Relaxed structures: I-42d CuAlSe2(101) on Fm-3m CaF2(111)

3 cells of CuAlSe2(101) on 8 of CaF2(111), with [11-1] along [1-21]; the film is strained by +0.8% and −1.9% in the plane and +0.5% along its normal. The learned potential PET-MAD placed the film on the substrate, for up to three pairs of terminations. DFT then relaxed up to 6 Å on each side of the interface, with the rest of the substrate held and the rest of the film rigid, and the same atoms of each slab alone.

The interface (30 Al, 48 Ca, 30 Cu, 96 F and 60 Se atoms), relaxed in r2SCAN+rVV10:
264
Lattice="0 6.6465 0 -15.3495 0 0 0 0 57.6" pbc="T T F"
F -15.345 0.002 7.133
F -11.508 0.002 7.133
F -7.67 0.002 7.133
F -3.833 0.002 7.133
F -13.427 3.325 7.133
F -9.589 3.325 7.133
F -5.752 3.325 7.133
F -1.914 3.325 7.133
Ca -13.429 1.106 7.942
Ca -9.591 1.106 7.942
Ca -5.754 1.106 7.942
Ca -1.917 1.106 7.942
Ca -15.347 4.429 7.942
Ca -11.51 4.429 7.942
Ca -7.673 4.429 7.942
Ca -3.835 4.429 7.942
F -15.345 2.216 8.732
F -11.508 2.216 8.732
F -7.67 2.216 8.732
F -3.833 2.216 8.732
F -13.426 5.539 8.732
F -9.589 5.539 8.732
F -5.752 5.539 8.732
F -1.914 5.539 8.732
F -13.43 1.107 10.275
F -9.593 1.107 10.275
F -5.756 1.107 10.275
F -1.918 1.107 10.275
F -11.512 4.431 10.275
F -7.674 4.431 10.275
F -3.837 4.431 10.275
F 0 4.431 10.275
Ca -11.516 2.215 11.059
Ca -7.678 2.215 11.059
Ca -3.841 2.215 11.059
Ca -0.004 2.215 11.059
Ca -13.434 5.538 11.059
Ca -9.597 5.538 11.059
Ca -5.76 5.538 11.059
Ca -1.922 5.538 11.059
F -13.431 3.322 11.847
F -9.593 3.322 11.847
F -5.756 3.322 11.847
F -1.919 3.322 11.847
F -11.512 6.645 11.847
F -7.675 6.645 11.847
F -3.837 6.645 11.847
F 0 6.645 11.847
F -11.512 2.216 13.418
F -7.675 2.216 13.418
F -3.837 2.216 13.418
F 0 2.216 13.418
F -13.431 5.539 13.418
F -9.593 5.539 13.418
F -5.756 5.539 13.418
F -1.919 5.539 13.418
Ca -11.512 0 14.202
Ca -7.675 0 14.202
Ca -3.837 0 14.202
Ca 0 0 14.202
Ca -13.431 3.323 14.202
Ca -9.593 3.323 14.202
Ca -5.756 3.323 14.202
Ca -1.919 3.323 14.202
F -13.431 1.108 14.985
F -9.593 1.108 14.985
F -5.756 1.108 14.985
F -1.919 1.108 14.985
F -11.512 4.431 14.985
F -7.675 4.431 14.985
F -3.837 4.431 14.985
F 0 4.431 14.985
F -11.512 0 16.552
F -7.675 0 16.552
F -3.837 0 16.552
F 0 0 16.552
F -13.431 3.323 16.552
F -9.593 3.323 16.552
F -5.756 3.323 16.552
F -1.919 3.323 16.552
Ca -13.431 1.108 17.335
Ca -9.593 1.108 17.335
Ca -5.756 1.108 17.335
Ca -1.919 1.108 17.335
Ca -11.512 4.431 17.335
Ca -7.675 4.431 17.335
Ca -3.837 4.431 17.335
Ca 0 4.431 17.335
F -11.512 2.216 18.118
F -7.675 2.216 18.118
F -3.837 2.216 18.118
F 0 2.216 18.118
F -13.431 5.539 18.118
F -9.593 5.539 18.118
F -5.756 5.539 18.118
F -1.919 5.539 18.118
F -13.42 1.102 19.66
F -9.569 1.093 19.686
F -5.766 1.122 19.713
F -1.91 1.094 19.677
F -11.487 4.442 19.713
F -7.668 4.442 19.698
F -3.843 4.431 19.675
F -0.003 4.403 19.673
Ca -11.498 2.241 20.447
Ca -0.009 2.175 20.426
Ca -7.629 2.202 20.489
Ca -3.84 2.211 20.475
Ca -13.41 5.53 20.473
Ca -9.611 5.53 20.518
Ca -1.9 5.52 20.452
Ca -5.749 5.585 20.488
F -3.797 0 21.223
F -11.534 0.11 21.244
F -9.495 3.244 21.242
F -13.456 3.298 21.196
F -15.271 6.577 21.239
F -1.97 3.293 21.251
F -5.731 3.433 21.268
F -7.748 6.602 21.341
F -0.054 2.108 22.683
F -1.856 5.558 22.734
F -7.325 2.062 22.935
F -3.951 2.126 22.867
F -11.526 2.46 22.858
F -9.99 5.334 22.874
F -13.249 5.412 22.89
F -5.663 5.861 22.932
Ca -13.592 3.221 23.489
Ca -9.441 3.212 23.531
Ca -11.564 0.194 23.573
Ca -1.934 3.246 23.563
Ca -5.665 3.561 23.566
Ca -15.308 6.566 23.62
Ca -3.615 6.631 23.64
Ca -7.715 6.609 23.689
F -7.695 4.466 23.768
F -9.561 1.06 24.048
F -0.049 4.296 24.089
F -13.491 1.131 24.205
F -3.719 4.454 24.206
F -1.802 1.109 24.378
F -6.125 3.998 25.748
F -11.478 6.104 25.694
Se -5.06 1.042 26.233
Se -10.284 3.266 26.366
Se -15.329 5.667 26.6
Al -5.443 3.244 27.115
Al -10.66 5.484 27.069
Se -8.583 6.62 27.346
Se -13.671 2.335 27.396
Se -3.399 4.41 27.464
Al -0.073 0.891 27.922
Al -9.106 2.17 28.117
Al -4.04 6.582 28.105
Al -14.174 4.48 28.262
Se -7.094 3.308 28.828
Se -2.149 1.281 28.899
Se -12.158 5.595 28.923
Cu -12.76 1.24 29.34
Cu -7.61 5.621 29.323
Cu -2.519 3.591 29.513
Se -5.511 0 30.018
Se -10.604 2.226 30.026
Se -0.378 4.501 30.098
Cu -0.907 0.16 30.603
Cu -6.022 2.241 30.692
Cu -11.061 4.469 30.745
Se -14.183 1.194 31.31
Se -9.031 5.619 31.306
Se -4.002 3.389 31.36
Al -9.581 1.21 31.943
Al -14.697 3.426 31.943
Al -4.464 5.641 31.943
Se -2.423 0.089 32.562
Se -7.54 2.304 32.562
Se -12.656 4.52 32.562
Al -13.144 0.114 33.2
Al -2.911 2.329 33.2
Al -8.028 4.545 33.2
Se -11.097 1.206 33.801
Se -0.864 3.421 33.801
Se -5.981 5.637 33.801
Cu -6.489 1.245 34.453
Cu -11.605 3.461 34.453
Cu -1.372 5.676 34.453
Se -14.658 0.116 35.06
Se -4.425 2.331 35.06
Se -9.541 4.547 35.06
Cu -10.071 0.151 35.711
Cu -15.188 2.366 35.711
Cu -4.955 4.582 35.711
Se -8.009 1.234 36.323
Se -13.126 3.45 36.323
Se -2.893 5.665 36.323
Al -3.42 1.255 36.944
Al -8.537 3.47 36.944
Al -13.653 5.686 36.944
Se -11.612 0.133 37.563
Se -1.379 2.349 37.563
Se -6.496 4.564 37.563
Al -6.984 0.158 38.201
Al -12.101 2.373 38.201
Al -1.867 4.589 38.201
Se -4.937 1.25 38.802
Se -10.054 3.466 38.802
Se -15.17 5.681 38.802
Cu -0.328 1.29 39.454
Cu -5.445 3.505 39.454
Cu -10.561 5.721 39.454
Se -8.497 0.16 40.061
Se -13.614 2.376 40.061
Se -3.381 4.591 40.061
Cu -3.911 0.195 40.712
Cu -9.027 2.411 40.712
Cu -14.144 4.626 40.712
Se -1.849 1.278 41.324
Se -6.965 3.494 41.324
Se -12.082 5.709 41.324
Al -12.609 1.299 41.945
Al -2.376 3.515 41.945
Al -7.493 5.73 41.945
Se -5.452 0.178 42.564
Se -10.568 2.393 42.564
Se -0.335 4.609 42.564
Al -0.824 0.202 43.202
Al -5.94 2.418 43.202
Al -11.057 4.633 43.202
Se -14.126 1.295 43.803
Se -3.893 3.51 43.803
Se -9.01 5.726 43.803
Cu -9.518 1.334 44.455
Cu -14.634 3.549 44.455
Cu -4.401 5.765 44.455
Se -2.337 0.205 45.062
Se -7.454 2.42 45.062
Se -12.57 4.636 45.062
Cu -13.093 0.241 45.713
Cu -2.86 2.457 45.713
Cu -7.976 4.673 45.713
Se -11.035 1.321 46.321
Se -0.802 3.536 46.321
Se -5.918 5.752 46.321
Al -6.449 1.333 46.947
Al -11.565 3.549 46.947
Al -1.332 5.764 46.947
Se -14.654 0.282 47.535
Se -4.421 2.498 47.535
Se -9.538 4.713 47.535
Al -10.099 0.292 48.31
Al -15.215 2.507 48.31
Al -4.982 4.723 48.31
Se -8.035 1.525 48.742
Se -13.152 3.741 48.742
Se -2.919 5.956 48.742
Cu -2.789 1.751 49.057
Cu -7.905 3.966 49.057
Cu -13.022 6.182 49.057
Cu -12.178 1.907 49.624
Cu -1.945 4.123 49.624
Cu -7.062 6.338 49.624
Se -11.182 0.056 50.394
Se -0.95 2.272 50.394
Se -6.066 4.487 50.394

The strained slab of I-42d CuAlSe2(101) alone (30 Al, 30 Cu and 60 Se atoms), relaxed in r2SCAN+rVV10:
120
Lattice="0 6.6465 0 -15.3495 0 0 0 0 38.4" pbc="T T F"
Se -5.006 1.093 7.176
Se -10.124 3.308 7.175
Se -15.241 5.523 7.174
Se -8.488 0.019 8.188
Se -13.605 2.234 8.188
Se -3.37 4.45 8.188
Al -0.068 0.787 8.422
Al -5.184 3.004 8.423
Al -10.302 5.218 8.422
Al -14.219 4.392 8.95
Al -9.103 2.176 8.951
Al -3.986 6.607 8.951
Se -1.995 1.179 9.696
Se -7.112 3.395 9.696
Se -12.229 5.61 9.696
Cu -12.736 1.272 10.199
Cu -2.502 3.488 10.2
Cu -7.62 5.704 10.199
Se -5.465 0.003 10.867
Se -10.581 2.218 10.867
Se -0.348 4.434 10.867
Cu -0.853 0.059 11.472
Cu -5.969 2.275 11.472
Cu -11.086 4.49 11.472
Se -14.158 1.166 12.145
Se -3.925 3.382 12.145
Se -9.041 5.597 12.145
Al -9.545 1.195 12.759
Al -14.661 3.411 12.759
Al -4.428 5.626 12.759
Se -2.387 0.074 13.378
Se -7.504 2.289 13.378
Se -12.62 4.505 13.378
Al -13.108 0.098 14.016
Al -2.875 2.314 14.016
Al -7.992 4.529 14.016
Se -11.062 1.19 14.617
Se -0.829 3.406 14.617
Se -5.945 5.622 14.617
Cu -6.453 1.23 15.269
Cu -11.569 3.445 15.269
Cu -1.336 5.661 15.269
Se -14.622 0.1 15.876
Se -4.389 2.316 15.876
Se -9.505 4.531 15.876
Cu -10.035 0.136 16.527
Cu -15.152 2.351 16.527
Cu -4.919 4.566 16.527
Se -7.973 1.219 17.139
Se -13.09 3.434 17.139
Se -2.857 5.65 17.139
Al -3.384 1.24 17.76
Al -8.501 3.455 17.76
Al -13.617 5.671 17.76
Se -11.576 0.118 18.379
Se -1.343 2.333 18.379
Se -6.46 4.549 18.379
Al -6.948 0.143 19.017
Al -12.065 2.358 19.017
Al -1.832 4.574 19.017
Se -4.901 1.235 19.618
Se -10.018 3.45 19.618
Se -15.134 5.666 19.618
Cu -0.293 1.274 20.27
Cu -5.409 3.49 20.27
Cu -10.526 5.705 20.27
Se -8.462 0.145 20.877
Se -13.578 2.36 20.877
Se -3.345 4.576 20.877
Cu -3.875 0.18 21.528
Cu -8.991 2.396 21.528
Cu -14.108 4.611 21.528
Se -1.813 1.263 22.14
Se -6.929 3.479 22.14
Se -12.046 5.694 22.14
Al -12.574 1.284 22.761
Al -2.341 3.5 22.761
Al -7.457 5.715 22.761
Se -5.416 0.163 23.38
Se -10.533 2.378 23.38
Se -0.3 4.593 23.38
Al -0.788 0.187 24.018
Al -5.904 2.403 24.018
Al -11.021 4.618 24.018
Se -14.09 1.279 24.619
Se -3.857 3.495 24.619
Se -8.974 5.71 24.619
Cu -9.482 1.319 25.271
Cu -14.598 3.534 25.271
Cu -4.365 5.75 25.271
Se -2.301 0.189 25.878
Se -7.418 2.405 25.878
Se -12.534 4.62 25.878
Cu -13.057 0.226 26.529
Cu -2.824 2.442 26.529
Cu -7.941 4.657 26.529
Se -10.999 1.305 27.137
Se -0.766 3.521 27.137
Se -5.882 5.736 27.137
Al -6.413 1.318 27.762
Al -11.53 3.534 27.762
Al -1.297 5.749 27.762
Se -14.619 0.267 28.351
Se -4.386 2.483 28.351
Se -9.502 4.698 28.351
Al -10.063 0.276 29.126
Al -15.179 2.492 29.126
Al -4.946 4.707 29.126
Se -7.999 1.51 29.558
Se -13.116 3.725 29.558
Se -2.883 5.941 29.558
Cu -2.753 1.736 29.873
Cu -7.869 3.951 29.873
Cu -12.986 6.167 29.873
Cu -12.142 1.892 30.44
Cu -1.909 4.108 30.44
Cu -7.026 6.323 30.44
Se -11.147 0.041 31.21
Se -0.914 2.256 31.21
Se -6.03 4.472 31.21

The interface (30 Al, 48 Ca, 30 Cu, 96 F and 60 Se atoms), relaxed in r2SCAN+rVV10:
264
Lattice="0 6.6465 0 -15.3495 0 0 0 0 57.6" pbc="T T F"
F -15.345 0.002 7.129
F -11.508 0.002 7.129
F -7.67 0.002 7.129
F -3.833 0.002 7.129
F -13.427 3.325 7.129
F -9.589 3.325 7.129
F -5.752 3.325 7.129
F -1.914 3.325 7.129
Ca -13.429 1.106 7.938
Ca -9.591 1.106 7.938
Ca -5.754 1.106 7.938
Ca -1.917 1.106 7.938
Ca -15.347 4.429 7.938
Ca -11.51 4.429 7.938
Ca -7.673 4.429 7.938
Ca -3.835 4.429 7.938
F -15.345 2.216 8.728
F -11.508 2.216 8.728
F -7.67 2.216 8.728
F -3.833 2.216 8.728
F -13.426 5.539 8.728
F -9.589 5.539 8.728
F -5.752 5.539 8.728
F -1.914 5.539 8.728
F -13.43 1.107 10.27
F -9.593 1.107 10.27
F -5.756 1.107 10.27
F -1.918 1.107 10.27
F -11.512 4.431 10.27
F -7.674 4.431 10.27
F -3.837 4.431 10.27
F 0 4.431 10.27
Ca -11.516 2.215 11.054
Ca -7.678 2.215 11.054
Ca -3.841 2.215 11.054
Ca -0.004 2.215 11.054
Ca -13.434 5.538 11.054
Ca -9.597 5.538 11.054
Ca -5.76 5.538 11.054
Ca -1.922 5.538 11.054
F -13.431 3.322 11.843
F -9.593 3.322 11.843
F -5.756 3.322 11.843
F -1.919 3.322 11.843
F -11.512 6.645 11.843
F -7.675 6.645 11.843
F -3.837 6.645 11.843
F 0 6.645 11.843
F -11.512 2.216 13.414
F -7.675 2.216 13.414
F -3.837 2.216 13.414
F 0 2.216 13.414
F -13.431 5.539 13.414
F -9.593 5.539 13.414
F -5.756 5.539 13.414
F -1.919 5.539 13.414
Ca -11.512 0 14.197
Ca -7.675 0 14.197
Ca -3.837 0 14.197
Ca 0 0 14.197
Ca -13.431 3.323 14.197
Ca -9.593 3.323 14.197
Ca -5.756 3.323 14.197
Ca -1.919 3.323 14.197
F -13.431 1.108 14.981
F -9.593 1.108 14.981
F -5.756 1.108 14.981
F -1.919 1.108 14.981
F -11.512 4.431 14.981
F -7.675 4.431 14.981
F -3.837 4.431 14.981
F 0 4.431 14.981
F -11.512 0 16.547
F -7.675 0 16.547
F -3.837 0 16.547
F 0 0 16.547
F -13.431 3.323 16.547
F -9.593 3.323 16.547
F -5.756 3.323 16.547
F -1.919 3.323 16.547
Ca -13.431 1.108 17.331
Ca -9.593 1.108 17.331
Ca -5.756 1.108 17.331
Ca -1.919 1.108 17.331
Ca -11.512 4.431 17.331
Ca -7.675 4.431 17.331
Ca -3.837 4.431 17.331
Ca 0 4.431 17.331
F -11.512 2.216 18.114
F -7.675 2.216 18.114
F -3.837 2.216 18.114
F 0 2.216 18.114
F -13.431 5.539 18.114
F -9.593 5.539 18.114
F -5.756 5.539 18.114
F -1.919 5.539 18.114
F -13.43 1.103 19.672
F -9.592 1.109 19.678
F -5.754 1.113 19.68
F -1.915 1.108 19.673
F -11.505 4.435 19.675
F -7.672 4.426 19.675
F -3.839 4.429 19.676
F -0.004 4.429 19.673
Ca -15.34 2.217 20.455
Ca -11.515 2.221 20.462
Ca -7.674 2.214 20.458
Ca -3.836 2.209 20.457
Ca -13.424 5.531 20.453
Ca -9.593 5.539 20.457
Ca -5.752 5.547 20.464
Ca -1.918 5.538 20.45
F -11.517 0.016 21.247
F -3.821 0.001 21.241
F -13.422 3.322 21.225
F -1.933 3.313 21.242
F -15.343 6.638 21.232
F -7.676 6.628 21.236
F -9.588 3.322 21.251
F -5.749 3.341 21.251
F -15.319 2.245 22.761
F -7.65 2.159 22.767
F -3.878 2.175 22.808
F -11.519 2.254 22.802
F -13.412 5.494 22.779
F -1.925 5.527 22.776
F -9.623 5.551 22.783
F -5.715 5.615 22.804
Ca -15.333 6.637 23.538
Ca -11.508 0.004 23.573
Ca -7.703 0.001 23.569
Ca -13.44 3.331 23.603
Ca -9.604 3.327 23.575
Ca -5.741 3.324 23.556
Ca -1.913 3.324 23.553
Ca -3.809 6.636 23.596
F -7.631 4.398 24.145
F -13.432 1.043 24.295
F -1.84 1.134 24.256
F -9.607 1.135 24.374
F -3.839 4.408 24.373
F -0.048 4.455 24.367
F -11.488 4.473 24.457
F -5.867 1.139 24.567
Se -3.487 0.573 26.744
Se -8.674 5.061 26.728
Se -13.706 2.81 26.766
Cu -5.677 1.125 26.971
Cu -10.811 5.509 27.219
Cu -0.466 3.39 27.281
Cu -14.62 1.086 27.998
Cu -9.45 3.267 27.988
Cu -4.392 5.502 27.983
Se -7.548 1.675 28.196
Se -2.475 3.881 28.243
Se -12.73 6.121 28.267
Al -2.963 1.57 28.789
Al -13.167 3.814 28.815
Al -8.083 6.033 28.779
Se -0.902 0.518 29.537
Se -11.104 2.753 29.536
Se -6.027 4.96 29.524
Al -11.55 0.476 30.114
Al -6.445 2.674 30.093
Al -1.323 4.879 30.11
Se -4.4 1.613 30.721
Se -14.625 3.817 30.735
Se -9.505 6.055 30.724
Cu -15.121 1.559 31.379
Cu -9.992 3.799 31.39
Cu -4.89 5.998 31.372
Se -13.061 0.476 31.979
Se -7.944 2.692 31.979
Se -2.828 4.907 31.979
Cu -8.474 0.441 32.63
Cu -3.358 2.657 32.63
Cu -13.591 4.872 32.63
Se -1.296 1.573 33.242
Se -11.529 3.789 33.242
Se -6.412 6.004 33.242
Al -12.056 1.552 33.863
Al -6.94 3.768 33.863
Al -1.823 5.984 33.863
Se -10.015 0.459 34.482
Se -4.899 2.674 34.482
Se -15.132 4.89 34.482
Al -5.387 0.434 35.12
Al -0.27 2.65 35.12
Al -10.504 4.865 35.12
Se -13.573 1.557 35.721
Se -8.457 3.773 35.721
Se -3.34 5.988 35.721
Cu -8.964 1.518 36.373
Cu -3.848 3.734 36.373
Cu -14.081 5.949 36.373
Se -6.9 0.432 36.98
Se -1.784 2.647 36.98
Se -12.017 4.863 36.98
Cu -2.314 0.397 37.632
Cu -12.547 2.612 37.632
Cu -7.43 4.828 37.632
Se -10.485 1.529 38.243
Se -5.368 3.745 38.243
Se -0.252 5.96 38.243
Al -5.896 1.508 38.864
Al -0.779 3.724 38.864
Al -11.012 5.939 38.864
Se -3.855 0.414 39.483
Se -14.088 2.63 39.483
Se -8.972 4.845 39.483
Al -14.576 0.39 40.121
Al -9.46 2.605 40.121
Al -4.343 4.821 40.121
Se -7.413 1.513 40.722
Se -2.296 3.728 40.722
Se -12.529 5.944 40.722
Cu -2.804 1.474 41.374
Cu -13.037 3.689 41.374
Cu -7.921 5.905 41.374
Se -0.74 0.387 41.981
Se -10.973 2.603 41.981
Se -5.857 4.818 41.981
Cu -11.503 0.352 42.633
Cu -6.386 2.568 42.633
Cu -1.27 4.783 42.633
Se -4.324 1.485 43.244
Se -14.557 3.7 43.244
Se -9.441 5.916 43.244
Al -15.085 1.464 43.865
Al -9.969 3.679 43.865
Al -4.852 5.895 43.865
Se -13.044 0.37 44.484
Se -7.928 2.585 44.484
Se -2.811 4.801 44.484
Al -8.416 0.345 45.122
Al -3.299 2.561 45.122
Al -13.532 4.776 45.122
Se -1.262 1.456 45.706
Se -11.495 3.672 45.706
Se -6.379 5.887 45.706
Cu -11.938 1.412 46.423
Cu -6.822 3.628 46.423
Cu -1.705 5.843 46.423
Se -9.905 0.263 46.982
Se -4.789 2.478 46.982
Se -15.022 4.694 46.982
Cu -5.519 0.229 47.735
Cu -0.402 2.444 47.735
Cu -10.635 4.66 47.735
Se -13.602 1.383 48.142
Se -8.486 3.598 48.142
Se -3.369 5.814 48.142
Al -8.887 1.322 48.907
Al -3.77 3.537 48.907
Al -14.003 5.753 48.907
Al -1.735 0.308 49.386
Al -11.968 2.524 49.386
Al -6.852 4.739 49.386
Se -6.845 0.392 49.707
Se -1.729 2.607 49.707
Se -11.962 4.823 49.707
Se -10.437 1.381 50.656
Se -5.32 3.596 50.656
Se -0.204 5.812 50.656

The strained slab of I-42d CuAlSe2(101) alone (30 Al, 30 Cu and 60 Se atoms), relaxed in r2SCAN+rVV10:
120
Lattice="0 6.6465 0 -15.3495 0 0 0 0 38.4" pbc="T T F"
Se -3.428 0.593 7.203
Se -13.661 2.808 7.203
Se -8.545 5.024 7.203
Cu -5.481 1.12 7.927
Cu -0.365 3.335 7.927
Cu -10.598 5.551 7.926
Cu -14.47 1.085 8.543
Cu -9.354 3.301 8.543
Cu -4.238 5.516 8.543
Se -7.502 1.641 8.828
Se -2.386 3.856 8.828
Se -12.619 6.072 8.828
Al -2.858 1.521 9.295
Al -13.091 3.737 9.295
Al -7.975 5.952 9.295
Se -0.787 0.483 10.056
Se -11.021 2.699 10.056
Se -5.904 4.914 10.056
Al -11.437 0.419 10.671
Al -6.321 2.634 10.671
Al -1.204 4.85 10.671
Se -4.273 1.561 11.267
Se -14.506 3.776 11.268
Se -9.389 5.992 11.268
Cu -15.02 1.522 11.916
Cu -9.903 3.738 11.916
Cu -4.787 5.954 11.916
Se -12.958 0.432 12.525
Se -7.841 2.647 12.525
Se -2.725 4.863 12.525
Cu -8.371 0.397 13.177
Cu -3.254 2.612 13.177
Cu -13.487 4.828 13.177
Se -1.192 1.529 13.789
Se -11.425 3.745 13.789
Se -6.309 5.96 13.789
Al -11.953 1.508 14.41
Al -6.837 3.724 14.41
Al -1.72 5.939 14.41
Se -9.912 0.414 15.029
Se -4.796 2.63 15.029
Se -15.029 4.845 15.029
Al -5.284 0.39 15.666
Al -0.167 2.605 15.666
Al -10.4 4.821 15.666
Se -13.47 1.513 16.268
Se -8.353 3.728 16.268
Se -3.237 5.944 16.268
Cu -8.861 1.474 16.919
Cu -3.745 3.689 16.919
Cu -13.978 5.905 16.919
Se -6.797 0.388 17.526
Se -1.681 2.603 17.526
Se -11.914 4.819 17.526
Cu -2.211 0.352 18.178
Cu -12.443 2.568 18.178
Cu -7.327 4.783 18.178
Se -10.382 1.485 18.79
Se -5.265 3.7 18.79
Se -0.149 5.916 18.79
Al -5.793 1.464 19.411
Al -0.676 3.679 19.411
Al -10.909 5.895 19.411
Se -3.752 0.37 20.03
Se -13.985 2.585 20.03
Se -8.868 4.801 20.03
Al -14.473 0.345 20.668
Al -9.357 2.561 20.668
Al -4.24 4.776 20.668
Se -7.31 1.468 21.269
Se -2.193 3.684 21.269
Se -12.426 5.899 21.269
Cu -2.701 1.429 21.921
Cu -12.934 3.645 21.921
Cu -7.817 5.86 21.921
Se -0.637 0.343 22.527
Se -10.87 2.558 22.527
Se -5.753 4.774 22.527
Cu -11.4 0.308 23.179
Cu -6.283 2.523 23.179
Cu -1.167 4.739 23.179
Se -4.221 1.44 23.791
Se -14.454 3.656 23.791
Se -9.338 5.871 23.791
Al -14.982 1.419 24.412
Al -9.865 3.635 24.412
Al -4.749 5.85 24.412
Se -12.941 0.325 25.031
Se -7.824 2.541 25.031
Se -2.708 4.756 25.031
Al -8.313 0.301 25.669
Al -3.196 2.516 25.669
Al -13.429 4.732 25.669
Se -1.159 1.412 26.253
Se -11.392 3.627 26.253
Se -6.275 5.843 26.253
Cu -11.835 1.368 26.97
Cu -6.719 3.583 26.97
Cu -1.602 5.799 26.97
Se -9.802 0.219 27.529
Se -4.686 2.434 27.529
Se -14.919 4.65 27.529
Cu -5.416 0.184 28.281
Cu -0.299 2.4 28.281
Cu -10.532 4.615 28.281
Se -13.499 1.339 28.689
Se -8.383 3.554 28.689
Se -3.266 5.77 28.689
Al -8.784 1.278 29.454
Al -3.667 3.493 29.454
Al -13.9 5.709 29.454
Al -1.632 0.264 29.933
Al -11.865 2.479 29.933
Al -6.748 4.695 29.933
Se -6.742 0.347 30.253
Se -1.625 2.563 30.253
Se -11.858 4.778 30.253
Se -10.334 1.337 31.203
Se -5.217 3.552 31.203
Se -0.101 5.768 31.203
